Relaxed surfaces of NiNb2O6 (P42/mnm)

Miller indices refer to the conventional cell with roughly a = 4.8 Å, c = 9.2 Å. A slab's termination, or an adsorbate's site, needn't be the most stable one. Unless it was free, the lattice is the bulk crystal's, which may come from another functional.

A (100) slab (8 Nb, 4 Ni and 24 O atoms), relaxed in r2SCAN with the first 18 atoms held:
36
Lattice="4.7268 0 0 0 9.0683 0 0 0 23.7803" pbc="T T F"
O 4.233 1.586 6.091
O 4.068 4.534 6.083
O 4.233 7.483 6.091
Nb 4.628 3.007 7.116
Nb 4.628 6.062 7.116
Ni 0.074 0 7.159
O 1.136 4.534 7.841
O 1.14 1.602 7.986
O 1.14 7.466 7.986
O 3.394 3.002 8.528
O 3.394 6.066 8.528
O 3.349 0 8.6
Nb 2.363 1.53 9.458
Ni 2.364 4.534 9.459
Nb 2.363 7.538 9.458
O 1.458 0 10.364
O 1.408 2.969 10.414
O 1.408 6.1 10.414
O 3.79 1.578 10.902
O 3.79 7.491 10.902
O 3.794 4.534 10.97
Nb 4.702 3.023 11.844
Nb 4.702 6.045 11.844
Ni 4.711 0 11.885
O 0.993 4.534 12.696
O 1.026 1.542 12.776
O 1.026 7.526 12.776
O 3.502 2.936 13.325
O 3.502 6.132 13.325
O 3.491 0 13.487
Nb 2.248 1.528 14.192
Ni 2.431 4.534 14.15
Nb 2.248 7.54 14.192
O 1.668 0 15.213
O 1.862 2.952 15.218
O 1.862 6.117 15.218

A (100) slab with OH added as an adsorbate (1 H, 16 Nb, 8 Ni and 49 O atoms, net moment 1 μB), relaxed in r2SCAN with the first 36 atoms held:
74
Lattice="-9.4536 0 0 -4.7268 -9.0683 0 0 0 23.7803" pbc="T T F"
O -9.948 -7.483 6.091
O -5.221 -7.483 6.091
O -10.112 -4.534 6.083
O -5.386 -4.534 6.083
O -9.948 -1.586 6.091
O -5.221 -1.586 6.091
Nb -9.552 -6.062 7.116
Nb -4.825 -6.062 7.116
Nb -9.552 -3.007 7.116
Nb -4.825 -3.007 7.116
Ni -9.379 0 7.159
Ni -4.653 0 7.159
O -8.317 -4.534 7.841
O -3.591 -4.534 7.841
O -13.04 -7.466 7.986
O -8.313 -7.466 7.986
O -8.313 -1.602 7.986
O -3.586 -1.602 7.986
O -10.787 -6.066 8.528
O -6.06 -6.066 8.528
O -10.787 -3.002 8.528
O -6.06 -3.002 8.528
O -6.105 0 8.6
O -1.378 0 8.6
Nb -11.817 -7.538 9.458
Nb -7.09 -7.538 9.458
Ni -11.816 -4.534 9.459
Ni -7.089 -4.534 9.459
Nb -7.09 -1.53 9.458
Nb -2.363 -1.53 9.458
O -8.045 -6.1 10.414
O -3.319 -6.1 10.414
O -8.045 -2.969 10.414
O -3.319 -2.969 10.414
O -7.995 0 10.364
O -3.268 0 10.364
O -10.388 -7.483 10.903
O -5.666 -7.486 10.872
O -10.362 -4.523 10.921
O -5.654 -1.59 10.909
O -0.932 -1.569 10.905
O -5.685 -4.494 10.956
Nb -9.464 -6.022 11.787
Nb -4.841 -5.928 11.759
Nb -9.474 -3.003 11.822
Ni -4.773 -9.036 11.867
Ni -4.733 -0.005 11.88
Nb -4.584 -2.834 11.995
O -8.475 -4.535 12.693
O -3.75 -4.522 12.68
O -13.208 -7.533 12.769
O -8.528 -7.499 12.802
O -8.508 -1.546 12.83
O -3.622 -1.509 12.847
O -6.012 -6.147 13.267
O -10.775 -6.018 13.27
O -10.782 -3.093 13.255
O -5.993 -2.902 13.348
O -6.049 -9.058 13.413
O -10.761 -9.023 13.395
Ni -11.718 -4.554 14.047
Nb -11.967 -7.524 14.108
Ni -7.024 -4.539 14.128
Nb -7.243 -7.569 14.16
Nb -7.223 -1.526 14.198
Nb -2.173 -1.549 14.532
O -2.995 -3.153 15.004
O -12.344 -5.968 15.075
O -12.441 -9.01 15.217
O -7.556 -6.134 15.205
O -7.637 -2.933 15.248
O -3.078 -0.022 15.235
O -10.141 -1.646 15.666
H -9.495 -2.309 15.947

A (100) slab with OH added as an adsorbate (1 H, 16 Nb, 8 Ni and 49 O atoms, net moment 1 μB), relaxed in r2SCAN with the first 36 atoms held:
74
Lattice="-9.4536 0 0 -4.7268 -9.0683 0 0 0 23.7803" pbc="T T F"
O -9.948 -7.483 6.091
O -5.221 -7.483 6.091
O -10.112 -4.534 6.083
O -5.386 -4.534 6.083
O -9.948 -1.586 6.091
O -5.221 -1.586 6.091
Nb -9.552 -6.062 7.116
Nb -4.825 -6.062 7.116
Nb -9.552 -3.007 7.116
Nb -4.825 -3.007 7.116
Ni -9.379 0 7.159
Ni -4.653 0 7.159
O -8.317 -4.534 7.841
O -3.591 -4.534 7.841
O -13.04 -7.466 7.986
O -8.313 -7.466 7.986
O -8.313 -1.602 7.986
O -3.586 -1.602 7.986
O -10.787 -6.066 8.528
O -6.06 -6.066 8.528
O -10.787 -3.002 8.528
O -6.06 -3.002 8.528
O -6.105 0 8.6
O -1.378 0 8.6
Nb -11.817 -7.538 9.458
Nb -7.09 -7.538 9.458
Ni -11.816 -4.534 9.459
Ni -7.089 -4.534 9.459
Nb -7.09 -1.53 9.458
Nb -2.363 -1.53 9.458
O -8.045 -6.1 10.414
O -3.319 -6.1 10.414
O -8.045 -2.969 10.414
O -3.319 -2.969 10.414
O -7.995 0 10.364
O -3.268 0 10.364
O -10.381 -7.494 10.88
O -5.659 -7.483 10.898
O -5.66 -1.587 10.899
O -0.927 -1.574 10.883
O -10.381 -4.532 10.957
O -5.64 -4.531 10.976
Nb -9.486 -6.042 11.842
Nb -4.744 -6.042 11.845
Nb -9.487 -3.024 11.843
Nb -4.739 -3.021 11.85
Ni -9.481 -9.054 11.869
Ni -0.029 -0.011 11.874
O -8.488 -4.533 12.718
O -3.71 -4.537 12.73
O -13.183 -7.559 12.765
O -8.447 -7.51 12.795
O -8.447 -1.558 12.799
O -3.724 -1.501 12.756
O -10.746 -6.165 13.261
O -5.97 -6.128 13.306
O -10.748 -2.907 13.267
O -5.965 -2.939 13.31
O -10.714 -9.062 13.465
O -1.261 -0.002 13.466
Nb -11.962 -7.551 14.171
Nb -7.2 -7.539 14.19
Ni -11.707 -4.532 14.211
Ni -7.031 -4.538 14.167
Nb -7.201 -1.537 14.196
Nb -2.517 -1.526 14.177
O -3.029 -2.981 15.117
O -12.509 -9.066 15.219
O -12.418 -6.097 15.152
O -3.06 -0.008 15.217
O -7.526 -6.136 15.26
O -7.532 -2.941 15.257
O -10.351 -4.489 15.362
H -10.704 -4.737 16.229

A (100) slab (16 Nb, 8 Ni and 48 O atoms), relaxed in r2SCAN with the first 36 atoms held:
72
Lattice="-9.4536 0 0 -4.7268 -9.0683 0 0 0 23.7803" pbc="T T F"
O -9.948 -7.483 6.091
O -5.221 -7.483 6.091
O -10.112 -4.534 6.083
O -5.386 -4.534 6.083
O -9.948 -1.586 6.091
O -5.221 -1.586 6.091
Nb -9.552 -6.062 7.116
Nb -4.825 -6.062 7.116
Nb -9.552 -3.007 7.116
Nb -4.825 -3.007 7.116
Ni -9.379 0 7.159
Ni -4.653 0 7.159
O -8.317 -4.534 7.841
O -3.591 -4.534 7.841
O -13.04 -7.466 7.986
O -8.313 -7.466 7.986
O -8.313 -1.602 7.986
O -3.586 -1.602 7.986
O -10.787 -6.066 8.528
O -6.06 -6.066 8.528
O -10.787 -3.002 8.528
O -6.06 -3.002 8.528
O -6.105 0 8.6
O -1.378 0 8.6
Nb -11.817 -7.538 9.458
Nb -7.09 -7.538 9.458
Ni -11.816 -4.534 9.459
Ni -7.089 -4.534 9.459
Nb -7.09 -1.53 9.458
Nb -2.363 -1.53 9.458
O -8.045 -6.1 10.414
O -3.319 -6.1 10.414
O -8.045 -2.969 10.414
O -3.319 -2.969 10.414
O -7.995 0 10.364
O -3.268 0 10.364
O -10.389 -7.491 10.901
O -5.662 -7.49 10.9
O -5.662 -1.577 10.901
O -0.935 -1.577 10.901
O -10.386 -4.534 10.968
O -5.659 -4.534 10.969
Nb -9.479 -6.046 11.842
Nb -4.752 -6.045 11.842
Nb -9.479 -3.023 11.842
Nb -4.752 -3.023 11.843
Ni -4.743 0 11.886
Ni -0.015 0 11.885
O -8.461 -4.534 12.695
O -3.734 -4.534 12.695
O -13.156 -7.527 12.775
O -8.429 -7.527 12.776
O -8.429 -1.543 12.775
O -3.703 -1.542 12.776
O -10.681 -6.131 13.322
O -5.954 -6.132 13.323
O -10.681 -2.937 13.323
O -5.955 -2.936 13.323
O -5.965 0 13.487
O -1.238 0 13.485
Ni -11.75 -4.534 14.148
Ni -7.023 -4.534 14.148
Nb -11.933 -7.541 14.191
Nb -7.206 -7.54 14.191
Nb -7.207 -1.529 14.192
Nb -2.479 -1.528 14.192
O -12.317 -6.117 15.218
O -7.593 -6.116 15.216
O -7.593 -2.953 15.217
O -2.863 -2.952 15.218
O -7.788 -0.001 15.213
O -3.058 0 15.214

A (214) slab (32 Nb, 16 Ni and 96 O atoms), relaxed in r2SCAN+U with the first 51 atoms held:
144
Lattice="10.5831 0 0 -4.2333 12.4283 0 0 0 27.494" pbc="T T F"
O 3.805 6.619 11.559
Nb 7.408 6.808 11.693
Nb 0 5.002 11.928
O 0.428 6.928 11.891
O 2.267 9.098 11.903
O 8.24 0.851 12.039
O -0.403 3.056 12.088
Ni 3.175 3.158 12.198
O 6.753 3.261 12.307
O 8.693 5.466 12.356
Nb 6.35 1.315 12.467
O -0.15 9.647 12.492
O 1.688 11.817 12.504
Nb 5.292 11.937 12.702
O -1.688 12.126 12.836
O 4.46 1.709 12.961
O 6.123 6.049 12.984
Ni -2.117 10.093 12.972
O -2.545 8.06 13.108
Nb 1.058 8.25 13.242
O 4.662 8.37 13.441
Nb 4.233 6.444 13.477
O 6.5 10.54 13.452
O 1.89 2.293 13.588
O 3.83 4.498 13.637
Ni 7.408 4.6 13.747
O 0.403 4.702 13.857
O 2.344 6.908 13.906
Nb 0 2.757 14.017
O 4.083 11.089 14.042
O 10.155 0.831 14.053
Nb 3.175 0.951 14.252
O 6.778 1.14 14.386
O 8.693 3.151 14.51
O -0.227 7.491 14.533
Ni 2.117 11.535 14.522
O 1.688 9.502 14.658
Nb 5.292 9.692 14.792
Nb -2.117 7.886 15.027
O -1.688 9.812 14.99
O 0.15 11.982 15.002
O 6.123 3.735 15.138
O 8.064 5.94 15.187
Ni 1.058 6.042 15.297
O 4.636 6.144 15.406
O 6.577 8.349 15.455
O 1.966 0.102 15.591
O 3.805 2.273 15.603
Nb 4.233 4.199 15.566
Nb 7.408 2.392 15.801
O 0.428 2.582 15.935
O 3.464 7.325 6.249
O 1.098 8.418 7.21
O 8.432 4.873 7.62
O 0.618 11.405 7.705
Nb 2.942 7.771 7.803
Nb 0.066 9.734 8.008
O -1.798 9.5 8.115
O 6.837 7.522 8.175
O 3.81 1.609 8.316
Ni 6.631 5.632 8.302
O 3.589 9.47 8.356
O 0.241 2.692 8.523
O 5.937 3.818 8.497
Nb -1.172 3.938 8.789
O 2.566 4.069 8.832
O 4.222 6.456 8.784
Nb 2.246 2.157 8.984
O 6.068 10.208 8.989
O 1.601 0.221 9.094
Ni 5.121 0.349 9.093
O 8.864 0.257 9.147
O 1.78 6.744 9.308
Nb 7.352 8.82 9.27
Nb 4.368 10.949 9.426
O 0.448 9.191 9.782
O 8.248 2.975 9.858
Nb 3.106 5.487 9.947
O 2.343 11.253 9.905
O -0.462 5.233 9.979
Ni -0.024 7.242 9.977
Nb 6.125 3.554 10.261
O 6.882 5.418 10.345
O -1.951 7.623 10.361
O -0.252 11.79 10.45
O 5.887 1.569 10.538
Ni 9.446 1.576 10.581
O 2.473 1.873 10.812
O 4.382 4.058 10.833
Nb -2.196 12.109 10.799
O 6.176 8.111 10.901
O -2.555 10.31 10.946
Nb 1.121 10.555 11.154
O 4.624 10.574 11.306
O 0.155 0.232 11.423
O 1.827 4.654 11.44
Ni 4.298 8.583 11.49
Ni -0.015 0.596 16.031
O 4.028 8.908 16.046
O 2.35 4.575 16.125
O 5.921 10.986 16.21
Nb -1.081 11.104 16.256
Nb 2.164 9.492 16.543
O 8.664 1.058 16.646
O 2.639 11.249 16.607
O -0.25 5.194 16.658
O 1.73 7.324 16.752
Ni 5.309 7.547 16.771
O -1.703 7.644 17.017
O 0.261 9.851 17.053
O 6.249 1.525 17.204
O 7.9 3.777 17.178
Nb 8.502 5.764 17.261
Nb 0.967 3.925 17.361
O 4.655 4.005 17.56
O 3.755 0 17.709
Ni 4.353 1.975 17.664
O 6.473 6.219 17.67
O -2.314 10.391 17.784
O 0.46 0.245 18.012
O 2.408 2.421 17.956
Nb 6.329 10.568 17.969
Nb 7.567 0.486 18.206
O 5.846 8.881 18.204
O 2.723 8.951 18.416
Nb 1.969 7.024 18.576
Ni -0.725 9.123 18.644
O 1.629 5.148 18.678
Nb 5.314 5.266 18.79
O 4.664 11.365 18.83
O 0.081 2.942 18.895
O -1.761 5.435 19.003
Nb 1.305 1.465 19.059
Ni 8.106 3.641 19.205
O 3.912 6.486 19.18
O 0.491 7.704 19.327
O 2.01 11.853 19.283
O 8.018 1.729 19.391
Ni 3.151 10.369 19.491
Nb -0.037 12.257 19.515
O 4.731 1.585 19.699
O 6.371 4.426 19.955
O -0.295 10.47 20.023
O 2.312 0.478 20.248

A (103) slab (40 Nb, 20 Ni and 120 O atoms), relaxed in r2SCAN+U with the first 60 atoms held:
180
Lattice="9.4658 0 0 0 16.8638 0 0 0 26.6226" pbc="T T F"
O 3.832 4.757 11.549
O 8.565 4.757 11.549
O 3.324 7.554 11.463
O 8.057 7.554 11.463
O 3.267 13.189 11.549
O 8 13.189 11.549
O 3.775 15.986 11.463
O 8.508 15.986 11.463
O 3.324 1.864 11.572
O 8.057 1.864 11.572
O 3.775 10.295 11.572
O 8.508 10.295 11.572
O 0.958 0.736 12.497
O 5.691 0.736 12.497
O 0.901 6.274 12.521
O 5.634 6.274 12.521
O 1.409 9.168 12.497
O 6.141 9.168 12.497
O 1.466 14.706 12.521
O 6.199 14.706 12.521
O 1.409 3.477 12.606
O 6.141 3.477 12.606
O 0.958 11.909 12.606
O 5.691 11.909 12.606
Nb 2.366 1.896 13.297
Nb 7.099 1.896 13.297
Nb 0 4.688 13.326
Nb 4.733 4.688 13.326
Ni 2.366 7.508 13.311
Ni 7.099 7.508 13.311
Nb 0 10.328 13.297
Nb 4.733 10.328 13.297
Nb 2.366 13.12 13.326
Nb 7.099 13.12 13.326
Ni 0 15.94 13.311
Ni 4.733 15.94 13.311
O 3.775 3.108 14.017
O 8.508 3.108 14.017
O 3.324 11.539 14.017
O 8.057 11.539 14.017
O 3.267 0.31 14.102
O 8 0.31 14.102
O 3.324 5.849 14.126
O 8.057 5.849 14.126
O 3.832 8.742 14.102
O 8.565 8.742 14.102
O 3.775 14.28 14.126
O 8.508 14.28 14.126
O 1.466 1.827 15.074
O 6.199 1.827 15.074
O 0.958 4.721 15.051
O 5.691 4.721 15.051
O 0.901 10.259 15.074
O 5.634 10.259 15.074
O 1.409 13.153 15.051
O 6.141 13.153 15.051
O 1.409 7.462 15.159
O 6.141 7.462 15.159
O 0.958 15.894 15.159
O 5.691 15.894 15.159
O 1.182 1.138 7.396
O 5.915 1.138 7.396
O 1.089 3.975 7.418
O 5.822 3.975 7.418
O 1.184 9.569 7.396
O 5.917 9.569 7.396
O 1.277 12.407 7.418
O 6.01 12.407 7.418
O 1.571 6.702 7.504
O 6.304 6.702 7.504
O 0.796 15.134 7.504
O 5.529 15.134 7.504
Nb 0.305 2.479 8.246
Nb 5.038 2.479 8.246
Ni 0.254 8.044 8.22
Ni 4.987 8.044 8.22
Nb 2.062 10.911 8.246
Nb 6.795 10.911 8.246
Ni 2.113 16.475 8.22
Ni 6.845 16.475 8.22
Nb 2.262 5.268 8.322
Nb 6.995 5.268 8.322
Nb 0.105 13.7 8.322
Nb 4.838 13.7 8.322
O 3.387 3.538 8.667
O 8.119 3.538 8.667
O 3.713 11.97 8.667
O 8.446 11.97 8.667
O 3.903 6.29 8.975
O 8.635 6.29 8.975
O 3.197 14.722 8.975
O 7.93 14.722 8.975
O 3.797 0.798 9.052
O 8.53 0.798 9.052
O 3.302 9.23 9.052
O 8.035 9.23 9.052
O 0.994 2.304 10
O 5.727 2.304 10
O 1.466 5.148 10.002
O 6.199 5.148 10.002
O 1.373 10.736 10
O 6.105 10.736 10
O 0.9 13.58 10.002
O 5.633 13.58 10.002
O 0.992 7.9 10.086
O 5.724 7.9 10.086
O 1.375 16.332 10.086
O 6.108 16.332 10.086
Nb 4.656 0.709 10.717
Nb 9.389 0.709 10.717
Ni 2.451 3.509 10.741
Ni 7.184 3.509 10.741
Nb 2.443 9.14 10.717
Nb 7.176 9.14 10.717
Ni 4.648 11.941 10.741
Ni 9.381 11.941 10.741
Nb 4.685 6.379 10.764
Nb 9.418 6.379 10.764
Nb 2.415 14.811 10.764
Nb 7.148 14.811 10.764
Nb 2.318 0.206 15.86
Nb 7.051 0.206 15.86
Ni 0.085 3.075 15.882
Ni 4.818 3.075 15.882
Nb 2.289 5.876 15.906
Nb 7.022 5.876 15.906
Nb 0.048 8.637 15.86
Nb 4.781 8.637 15.86
Ni 2.282 11.507 15.882
Ni 7.014 11.507 15.882
Nb 0.077 14.308 15.906
Nb 4.81 14.308 15.906
O 3.741 7.116 16.536
O 8.474 7.116 16.536
O 3.358 15.548 16.536
O 8.091 15.548 16.536
O 3.833 1.436 16.62
O 8.566 1.436 16.62
O 3.361 4.28 16.623
O 8.094 4.28 16.623
O 3.267 9.868 16.62
O 8 9.868 16.62
O 3.739 12.712 16.623
O 8.471 12.712 16.623
O 1.536 0.295 17.648
O 6.269 0.295 17.648
O 1.431 5.786 17.571
O 6.164 5.786 17.571
O 0.83 8.726 17.648
O 5.563 8.726 17.648
O 0.935 14.218 17.571
O 5.668 14.218 17.571
O 1.021 3.046 17.955
O 5.754 3.046 17.955
O 1.346 11.478 17.955
O 6.079 11.478 17.955
Nb 4.628 1.317 18.3
Nb 9.361 1.317 18.3
Nb 2.471 9.749 18.3
Nb 7.204 9.749 18.3
Nb 2.671 4.107 18.377
Nb 7.404 4.107 18.377
Ni 4.478 6.974 18.402
Ni 9.211 6.974 18.402
Nb 4.428 12.539 18.377
Nb 9.161 12.539 18.377
Ni 2.621 15.406 18.402
Ni 7.354 15.406 18.402
O 3.161 8.316 19.12
O 7.894 8.316 19.12
O 3.938 16.748 19.12
O 8.671 16.748 19.12
O 3.456 2.61 19.204
O 8.189 2.61 19.204
O 3.55 5.448 19.227
O 8.283 5.448 19.227
O 3.644 11.042 19.204
O 8.377 11.042 19.204
O 3.55 13.879 19.227
O 8.283 13.879 19.227

A (101) slab (24 Nb, 12 Ni and 72 O atoms), relaxed in r2SCAN+U with the first 48 atoms held:
108
Lattice="9.4658 0 0 0 10.2558 0 0 0 27.3764" pbc="T T F"
O 3.775 0.34 11.469
O 8.508 0.34 11.469
O 3.324 5.468 11.469
O 8.057 5.468 11.469
Ni 0 2.184 11.589
Ni 4.733 2.184 11.589
Ni 2.366 7.312 11.589
Ni 7.099 7.312 11.589
O 0.958 4.029 11.709
O 5.691 4.029 11.709
O 1.409 9.157 11.709
O 6.141 9.157 11.709
O 3.267 2.861 12.889
O 8 2.861 12.889
O 3.832 7.988 12.889
O 8.565 7.988 12.889
Nb 2.366 4.637 12.981
Nb 7.099 4.637 12.981
Nb 0 9.765 12.981
Nb 4.733 9.765 12.981
O 0.958 1.224 13.168
O 5.691 1.224 13.168
O 1.409 6.352 13.168
O 6.141 6.352 13.168
O 3.324 0.201 14.208
O 8.057 0.201 14.208
O 3.775 5.329 14.208
O 8.508 5.329 14.208
Nb 2.366 1.916 14.396
Nb 7.099 1.916 14.396
Nb 0 7.044 14.396
Nb 4.733 7.044 14.396
O 1.466 3.692 14.487
O 6.199 3.692 14.487
O 0.901 8.82 14.487
O 5.634 8.82 14.487
O 3.775 2.524 15.667
O 8.508 2.524 15.667
O 3.324 7.652 15.667
O 8.057 7.652 15.667
Ni 0 4.368 15.788
Ni 4.733 4.368 15.788
Ni 2.366 9.496 15.788
Ni 7.099 9.496 15.788
O 1.409 1.085 15.908
O 6.141 1.085 15.908
O 0.958 6.213 15.908
O 5.691 6.213 15.908
O 4.176 8.528 7.27
O 8.907 8.529 7.271
O 1.213 1.701 7.494
O 5.946 1.701 7.494
Ni 0.157 0.075 7.674
Ni 4.891 0.075 7.674
O 3.947 5.835 8.607
O 8.68 5.835 8.607
O 3.354 0.679 8.798
O 8.087 0.679 8.798
Nb 4.558 7.605 8.788
Nb 9.29 7.606 8.788
Nb 2.151 2.455 8.873
Nb 6.884 2.455 8.874
O 1.415 4.148 8.951
O 6.148 4.148 8.951
O 1.153 9.184 8.962
O 5.886 9.184 8.963
O 3.808 3.166 9.867
O 8.541 3.165 9.867
O 3.363 8.248 10.067
O 8.096 8.248 10.067
Nb 0.018 4.889 10.159
Nb 4.751 4.888 10.159
O 0.981 6.623 10.228
O 5.714 6.623 10.228
Nb 2.403 9.991 10.196
Nb 7.136 9.991 10.196
O 1.403 1.487 10.315
O 6.136 1.487 10.315
O 3.348 5.059 17.149
O 8.081 5.059 17.149
O 3.77 10.195 17.062
O 8.503 10.194 17.062
Nb 0.038 1.691 17.181
Nb 4.771 1.691 17.18
Nb 2.385 6.793 17.218
Nb 7.117 6.793 17.217
O 0.998 3.433 17.309
O 5.731 3.433 17.309
O 1.441 8.515 17.509
O 6.175 8.516 17.509
O 3.521 2.498 18.413
O 8.254 2.498 18.414
O 3.781 7.535 18.426
O 8.513 7.535 18.426
Nb 4.518 9.227 18.503
Nb 9.25 9.227 18.504
O 0.988 0.746 18.578
O 5.721 0.746 18.578
Nb 2.192 4.076 18.588
Nb 6.925 4.076 18.588
O 1.581 5.846 18.77
O 6.314 5.846 18.769
Ni 2.525 1.351 19.702
Ni 7.258 1.351 19.702
O 3.581 9.981 19.884
O 8.314 9.982 19.883
O 1.811 3.154 20.107
O 6.543 3.154 20.106

A (302) slab (32 Nb, 16 Ni and 96 O atoms), relaxed in r2SCAN+U with the first 60 atoms held:
144
Lattice="4.7329 0 0 0 28.89 0 0 0 28.2239" pbc="T T F"
O 0.901 22.746 11.609
Nb 0 11.445 11.746
O 3.775 0.257 11.862
O 1.409 1.715 11.891
Nb 2.366 19.417 12.006
O 3.267 8.116 12.143
O 0.958 9.776 12.181
Ni 0 27.339 12.249
O 3.775 16.013 12.316
O 1.466 17.673 12.354
Nb 2.366 6.372 12.492
O 3.324 24.073 12.607
O 0.958 25.532 12.636
Nb 0 14.343 12.751
O 3.832 3.042 12.888
O 1.409 4.702 12.927
Ni 2.366 22.266 12.994
O 3.324 10.939 13.062
O 0.901 12.599 13.1
Nb 0 1.299 13.237
O 3.775 19 13.352
O 1.409 20.458 13.381
Nb 2.366 9.27 13.496
O 3.267 26.859 13.634
Ni 0 17.192 13.739
O 0.958 28.519 13.672
O 3.775 5.866 13.807
O 1.466 7.526 13.845
Nb 2.366 25.115 13.982
O 3.324 13.926 14.097
O 0.958 15.385 14.126
Nb 0 4.196 14.242
O 3.832 21.786 14.379
O 1.409 23.446 14.417
Ni 2.366 12.119 14.485
O 3.324 0.792 14.552
O 0.901 2.452 14.59
Nb 0 20.042 14.727
O 3.775 8.853 14.843
O 1.409 10.311 14.872
Nb 2.366 28.013 14.987
O 3.267 16.712 15.124
Ni 0 7.045 15.23
O 0.958 18.372 15.162
O 3.775 24.609 15.297
O 1.466 26.269 15.336
Nb 2.366 14.968 15.473
O 3.324 3.779 15.588
O 0.958 5.238 15.617
Nb 0 22.939 15.732
O 3.832 11.639 15.869
O 1.409 13.299 15.908
Ni 2.366 1.972 15.975
O 3.324 19.535 16.043
O 0.901 21.195 16.081
Nb 0 9.895 16.218
O 3.775 27.596 16.333
O 1.409 0.164 16.362
Nb 2.366 17.866 16.478
O 3.267 6.565 16.615
O 4.105 1.608 7.386
O 2.71 9.545 7.577
O 1.315 27.207 8.128
Ni 0.197 28.777 8.076
O 1.141 6.486 8.202
O 3.974 4.489 8.32
O 3.134 12.478 8.443
Nb 2.214 7.965 8.531
Nb 4.545 2.711 8.731
O 4.04 20.485 8.825
Nb 2.52 10.943 9.027
O 1.167 1.29 9.143
O 3.387 28.47 9.281
O 3.727 7.413 9.42
Ni 0.104 18.761 9.51
O 1.314 9.103 9.61
O 3.184 15.351 9.599
O 1.115 17.211 9.596
Nb 2.187 26.617 9.647
Nb 0.067 5.581 9.717
O 3.969 23.331 9.804
O 1.431 24.987 9.941
O 1.057 4.01 10.019
O 3.377 2.372 10.133
Ni 2.397 13.656 10.092
O 1.285 11.839 10.218
Nb 4.506 21.517 10.214
O 3.761 10.345 10.296
Nb 2.411 0.628 10.525
O 1.114 20.123 10.622
Nb 2.36 16.487 10.733
O 3.336 18.358 10.697
O 3.83 26.162 10.675
Ni 4.697 8.546 10.884
O 1.416 27.843 10.896
O 1.08 6.738 11.009
O 3.419 5.315 11.074
Nb 0.01 24.376 11.226
O 3.785 13.067 11.385
O 1.343 14.785 11.383
Ni 2.377 3.526 11.526
O 3.325 21.176 11.603
O 0.959 8.135 16.621
Ni 0.01 25.785 16.698
O 3.709 14.526 16.841
O 1.419 16.244 16.838
Nb 2.377 4.935 16.998
O 3.445 22.574 17.214
O 1.052 23.996 17.15
O 3.783 1.469 17.328
Ni 2.331 20.765 17.34
O 1.463 3.149 17.549
O 0.97 10.953 17.527
Nb 4.726 12.824 17.49
O 3.481 9.188 17.602
Nb 0.045 28.683 17.699
O 1.395 18.966 17.928
Nb 2.139 7.794 18.009
O 3.652 17.472 18.006
Ni 0.031 15.655 18.131
O 1.011 26.939 18.091
O 3.424 25.301 18.205
O 3.798 4.324 18.283
O 1.603 5.98 18.42
Nb 2.433 23.73 18.507
Nb 4.553 2.694 18.577
O 3.481 12.1 18.627
O 0.818 13.96 18.625
O 3.682 20.21 18.613
Ni 2.471 10.55 18.714
O 1.361 21.898 18.805
O 1.021 0.841 18.943
O 3.533 28.02 19.08
Nb 0.154 18.367 19.197
O 1.675 8.826 19.399
Nb 2.179 26.6 19.492
Nb 4.581 21.345 19.694
O 0.769 16.833 19.781
O 1.608 24.822 19.904
O 3.508 22.826 20.022
Ni 2.564 0.533 20.148
O 3.68 2.104 20.096
O 0.342 19.765 20.648
O 1.739 27.703 20.838

A (104) slab (24 Nb, 12 Ni and 72 O atoms), relaxed in r2SCAN+U with the first 42 atoms held:
108
Lattice="4.7329 0 0 0 21.0045 0 0 0 27.926" pbc="T T F"
O 3.832 19.521 11.735
Nb 2.366 5.41 11.768
O 0.958 12.294 11.915
O 3.324 1.386 12.11
Ni 0 8.207 12.125
O 1.409 15.028 12.14
O 3.775 4.12 12.335
Nb 2.366 11.004 12.482
O 0.901 17.897 12.515
O 3.267 6.886 12.76
Nb 0 13.779 12.793
O 1.409 20.664 12.94
O 3.775 9.755 13.135
O 0.958 2.393 13.165
Ni 2.366 16.576 13.15
O 3.324 12.489 13.361
O 1.466 5.262 13.54
Nb 0 19.373 13.507
Nb 2.366 1.144 13.818
O 3.832 15.255 13.785
O 0.958 8.028 13.965
Ni 0 3.941 14.175
O 1.409 10.762 14.19
O 3.324 18.125 14.16
O 3.775 20.858 14.386
Nb 2.366 6.738 14.532
O 0.901 13.632 14.565
O 3.267 2.62 14.81
Nb 0 9.513 14.843
O 1.409 16.398 14.99
O 3.775 5.489 15.185
Ni 2.366 12.31 15.2
O 0.958 19.132 15.215
O 3.324 8.223 15.411
O 1.466 0.996 15.591
Nb 0 15.108 15.557
O 3.832 10.989 15.835
Nb 2.366 17.883 15.868
O 0.958 3.762 16.015
O 1.409 6.496 16.241
O 3.324 13.859 16.21
Ni 0 20.68 16.225
O 1.469 17.976 7.544
O 1.057 20.747 7.675
O 1.061 2.577 8.048
Ni 0.04 16.787 8.22
O 0.743 5.427 8.502
Nb 2.194 19.337 8.491
Nb 0.283 1.079 8.717
O 3.398 15.56 8.738
O 1.347 8.119 8.788
O 3.32 0.108 9.012
Ni 2.035 3.981 9.036
O 3.847 18.371 9.035
O 1.102 10.92 9.099
Nb 0.119 6.795 9.48
O 1.334 13.74 9.478
O 3.714 2.795 9.751
Nb 2.076 9.575 9.791
O 1.01 16.583 9.941
O 3.745 8.437 10.021
O 3.184 5.714 10.059
Ni 0.106 12.356 10.099
O 1.418 19.349 10.143
Nb 2.368 15.029 10.163
O 0.957 1.14 10.496
O 3.246 11.063 10.778
Nb 4.615 17.859 10.819
O 1.359 3.954 10.926
O 3.758 13.913 11.107
Ni 2.447 20.85 11.062
O 0.888 6.68 11.202
Nb 4.616 2.656 11.348
O 3.306 16.731 11.397
O 1.387 9.471 11.558
Nb 2.331 2.448 16.547
O 3.775 16.585 16.453
O 0.845 9.399 16.668
O 3.355 19.394 16.847
Nb 0.043 5.196 16.866
Ni 2.259 8.057 17.11
O 1.324 12.2 17.068
O 3.827 1.208 17.176
O 3.331 3.954 17.432
O 0.932 14.87 17.378
Nb 0.021 11.032 17.6
O 1.478 17.804 17.627
O 3.624 6.719 17.836
Nb 2.537 13.846 17.894
O 3.258 9.503 18.147
O 1.527 2.205 18.326
Ni 4.629 16.574 18.268
O 1.008 20.47 18.394
O 3.556 12.243 18.479
Nb 2.637 19.274 18.585
O 0.752 5.19 18.7
Nb 4.591 1.065 18.887
O 3.349 15.083 18.867
O 1.277 7.755 19.133
Ni 2.549 3.709 19.271
O 3.641 17.943 19.307
O 0.951 10.541 19.421
Nb 4.25 6.531 19.561
Nb 2.256 9.199 19.616
O 3.385 20.74 19.584
O 3.982 2.438 19.893
O 3.212 5.268 20.279
O 3.62 8.139 20.568
